Relaxed structures: Fddd TiSi2(001) on Fm-3m CaS(100)

5 cells of TiSi2(001) on 6 of CaS(100), with [010] along [011]; the film is strained by +1.0% and −2.3% in the plane and +0.5% along its normal. The learned potential PET-MAD placed the film on the substrate, for up to three pairs of terminations. DFT then relaxed up to 6 Å on each side of the interface, with the rest of the substrate held and the rest of the film rigid, and the same atoms of each slab alone.

The interface (42 Ca, 42 S, 60 Si and 30 Ti atoms), relaxed in r2SCAN+rVV10:
174
Lattice="-8.0386 0 0 -4.0193 -12.0579 0 0 0 44.8" pbc="T T F"
S -10.045 -10.05 7.173
S -6.026 -10.05 7.173
S -10.045 -6.031 7.173
S -6.026 -6.031 7.173
S -6.026 -2.012 7.173
S -2.006 -2.012 7.173
Ca -8.035 -8.041 7.254
Ca -4.016 -8.041 7.254
Ca -8.035 -4.022 7.254
Ca -4.016 -4.022 7.254
Ca -8.035 -0.003 7.254
Ca -4.016 -0.003 7.254
Ca -10.046 -10.049 10.013
Ca -6.027 -10.049 10.013
S -8.038 -8.039 10.047
S -4.019 -8.039 10.047
Ca -10.046 -6.03 10.013
Ca -6.027 -6.03 10.013
S -8.038 -4.02 10.047
S -4.019 -4.02 10.047
Ca -6.027 -2.01 10.013
Ca -2.007 -2.01 10.013
S -4.019 -0.001 10.047
S 0 -0.001 10.047
S -10.048 -10.048 12.87
S -6.029 -10.048 12.87
Ca -8.039 -8.039 12.87
Ca -4.019 -8.039 12.87
S -6.029 -6.029 12.87
S -2.01 -6.029 12.87
Ca -8.039 -4.019 12.87
Ca -4.019 -4.019 12.87
S -6.029 -2.01 12.87
S -2.01 -2.01 12.87
Ca -4.019 0 12.87
Ca 0 0 12.87
Ca -10.048 -10.048 15.712
Ca -6.029 -10.048 15.712
S -8.039 -8.039 15.712
S -4.019 -8.039 15.712
Ca -6.029 -6.029 15.712
Ca -2.01 -6.029 15.712
S -8.039 -4.019 15.712
S -4.019 -4.019 15.712
Ca -6.029 -2.01 15.712
Ca -2.01 -2.01 15.712
S -4.019 0 15.712
S 0 0 15.712
S -10.048 -10.048 18.554
S -6.029 -10.048 18.554
Ca -8.039 -8.039 18.554
Ca -4.019 -8.039 18.554
S -6.029 -6.029 18.554
S -2.01 -6.029 18.554
Ca -8.039 -4.019 18.554
Ca -4.019 -4.019 18.554
S -6.029 -2.01 18.554
S -2.01 -2.01 18.554
Ca -4.019 0 18.554
Ca 0 0 18.554
Ca -6.026 -6.025 21.299
S -12.054 -12.054 21.418
S -8.036 -12.054 21.422
Ca -10.045 -10.059 21.405
Ca -6.027 -10.011 21.417
S -8.072 -8.047 21.363
S -3.98 -8.05 21.364
Ca -10.045 -6.024 21.365
S -8.071 -3.999 21.365
S -3.98 -4.003 21.366
Ca -6.024 -2.039 21.419
Ca -2.007 -1.99 21.407
S -6.025 -6.024 23.933
Ca -12.052 -12.048 24.225
Ca -8.032 -12.049 24.238
Ca -8.029 -7.956 24.173
Ca -4.031 -7.956 24.184
Ca -8.014 -4.086 24.186
Ca -4.019 -4.091 24.178
S -10.028 -10.133 24.34
S -6.031 -9.852 24.268
S -10.041 -6.02 24.279
S -6.013 -2.192 24.277
S -2.017 -1.902 24.341
Ti -10.012 -10.645 26.901
Ti -2.001 -6.006 26.852
Ti -2.025 -1.364 26.904
Ti -6.032 -8.674 26.963
Si -4.749 -6.201 26.971
Si -7.289 -5.807 26.971
Ti -6.008 -3.331 26.956
Si -4.686 -11.013 27.14
Si -7.354 -0.995 27.141
Si -7.26 -11.03 27.151
Si -3.355 -8.343 27.168
Si -8.68 -8.238 27.163
Si -3.358 -3.771 27.163
Si -8.686 -3.669 27.167
Si -4.776 -0.975 27.152
Si -6.726 -7.198 29.104
Si -5.311 -4.807 29.102
Si -9.359 -11.95 29.216
Si -5.287 -9.66 29.211
Si -10.738 -9.603 29.194
Ti -7.99 -9.628 29.203
Si -9.352 -7.151 29.209
Si -2.683 -4.855 29.208
Ti -4.044 -2.378 29.202
Si -1.296 -2.404 29.195
Si -6.748 -2.346 29.21
Si -2.676 -0.055 29.216
Ti -12.046 -12.032 29.338
Ti -4.047 -7.204 29.276
Ti -7.989 -4.802 29.277
Ti -10.039 -8.403 31.346
Si -7.323 -8.405 31.325
Ti -6.018 -6.002 31.328
Si -4.712 -3.599 31.325
Ti -1.996 -3.602 31.346
Si -3.331 -1.208 31.35
Si -11.329 -10.805 31.391
Si -8.704 -10.797 31.351
Ti -6.01 -10.84 31.356
Si -4.729 -8.43 31.365
Si -8.72 -5.999 31.374
Si -3.315 -6.006 31.373
Si -7.306 -3.575 31.365
Ti -6.026 -1.165 31.355
Si -0.706 -1.201 31.391
Si -10.741 -12.022 33.476
Ti -8.027 -12.032 33.475
Si -5.313 -12.041 33.477
Si -9.333 -9.629 33.477
Si -6.722 -9.61 33.476
Ti -4.007 -9.62 33.475
Ti -8.027 -7.209 33.475
Si -5.313 -7.217 33.477
Si -2.702 -7.199 33.476
Si -9.333 -4.806 33.477
Si -6.722 -4.787 33.476
Ti -4.007 -4.797 33.475
Ti -8.027 -2.385 33.475
Si -5.313 -2.394 33.477
Si -2.702 -2.375 33.476
Ti -10.041 -10.823 35.608
Si -7.34 -10.808 35.585
Si -4.703 -10.838 35.587
Si -8.722 -8.426 35.587
Ti -6.022 -8.411 35.608
Si -3.321 -8.396 35.585
Si -7.34 -5.984 35.585
Si -4.703 -6.014 35.587
Ti -2.002 -6 35.608
Si -8.722 -3.603 35.587
Ti -6.022 -3.588 35.608
Si -3.321 -3.573 35.585
Si -7.34 -1.161 35.585
Si -4.703 -1.191 35.587
Ti -2.002 -1.177 35.608
Ti -4.011 -12.028 37.723
Si -6.751 -11.935 37.693
Si -5.295 -9.71 37.695
Ti -8.03 -9.617 37.723
Si -10.771 -9.524 37.693
Si -9.314 -7.298 37.695
Ti -4.011 -7.205 37.723
Si -6.751 -7.112 37.693
Si -5.294 -4.886 37.695
Ti -8.03 -4.794 37.723
Si -2.732 -4.7 37.693
Si -1.275 -2.475 37.695
Ti -4.011 -2.382 37.723
Si -6.751 -2.289 37.693
Si -5.295 -0.063 37.695

The strained slab of Fddd TiSi2(001) alone (60 Si and 30 Ti atoms), relaxed in r2SCAN+rVV10:
90
Lattice="-8.0386 0 0 -4.0193 -12.0579 0 0 0 24" pbc="T T F"
Si -7.279 -10.889 6.666
Ti -10.032 -10.825 6.679
Si -4.747 -10.761 6.666
Si -3.26 -8.477 6.666
Ti -6.013 -8.413 6.679
Si -8.766 -8.349 6.666
Si -7.279 -6.065 6.666
Ti -10.032 -6.001 6.679
Si -4.747 -5.938 6.666
Si -3.26 -3.654 6.666
Ti -6.013 -3.59 6.679
Si -8.766 -3.526 6.666
Si -7.279 -1.242 6.666
Ti -1.993 -1.178 6.679
Si -4.747 -1.115 6.666
Ti -12.042 -12.03 8.78
Si -9.334 -12.032 8.805
Si -6.711 -12.029 8.805
Si -10.73 -9.618 8.805
Ti -8.023 -9.619 8.78
Si -5.315 -9.62 8.805
Si -9.334 -7.209 8.805
Si -6.711 -7.206 8.805
Ti -4.003 -7.207 8.78
Ti -8.023 -4.796 8.78
Si -5.315 -4.797 8.805
Si -2.692 -4.795 8.805
Si -6.711 -2.383 8.805
Ti -4.003 -2.384 8.78
Si -1.295 -2.385 8.805
Si -11.343 -10.835 10.933
Si -8.72 -10.815 10.933
Ti -6.012 -10.825 10.937
Ti -10.032 -8.413 10.937
Si -7.324 -8.423 10.933
Si -4.701 -8.403 10.933
Si -8.72 -5.992 10.933
Ti -6.012 -6.002 10.937
Si -3.304 -6.012 10.933
Si -7.324 -3.6 10.933
Si -4.701 -3.58 10.933
Ti -1.993 -3.59 10.937
Ti -6.012 -1.179 10.937
Si -3.304 -1.189 10.933
Si -0.681 -1.169 10.933
Ti -8.021 -12.031 13.05
Ti -4.002 -9.619 13.05
Ti -8.021 -7.208 13.05
Ti -4.002 -4.796 13.05
Ti -8.021 -2.385 13.05
Si -10.735 -12.021 13.052
Si -5.308 -12.04 13.052
Si -9.327 -9.628 13.052
Si -6.716 -9.609 13.052
Si -5.308 -7.217 13.052
Si -2.697 -7.198 13.052
Si -9.327 -4.805 13.052
Si -6.716 -4.786 13.052
Si -5.308 -2.393 13.052
Si -2.697 -2.374 13.052
Ti -10.036 -10.822 15.183
Si -7.335 -10.807 15.16
Si -4.698 -10.837 15.162
Si -8.717 -8.425 15.162
Ti -6.016 -8.41 15.183
Si -3.316 -8.395 15.16
Ti -10.036 -5.999 15.183
Si -7.335 -5.984 15.16
Si -4.698 -6.013 15.162
Si -8.717 -3.602 15.162
Ti -6.016 -3.587 15.183
Si -3.316 -3.572 15.16
Si -7.335 -1.161 15.16
Si -4.698 -1.19 15.162
Ti -1.997 -1.176 15.183
Ti -12.044 -12.028 17.298
Si -6.746 -11.934 17.268
Si -5.289 -9.709 17.27
Ti -8.024 -9.616 17.298
Si -10.765 -9.523 17.268
Si -9.308 -7.297 17.27
Ti -4.005 -7.205 17.298
Si -6.746 -7.111 17.268
Si -5.289 -4.886 17.27
Ti -8.024 -4.793 17.298
Si -2.727 -4.7 17.268
Si -1.27 -2.474 17.27
Ti -4.005 -2.381 17.298
Si -6.746 -2.288 17.268
Si -5.289 -0.062 17.27
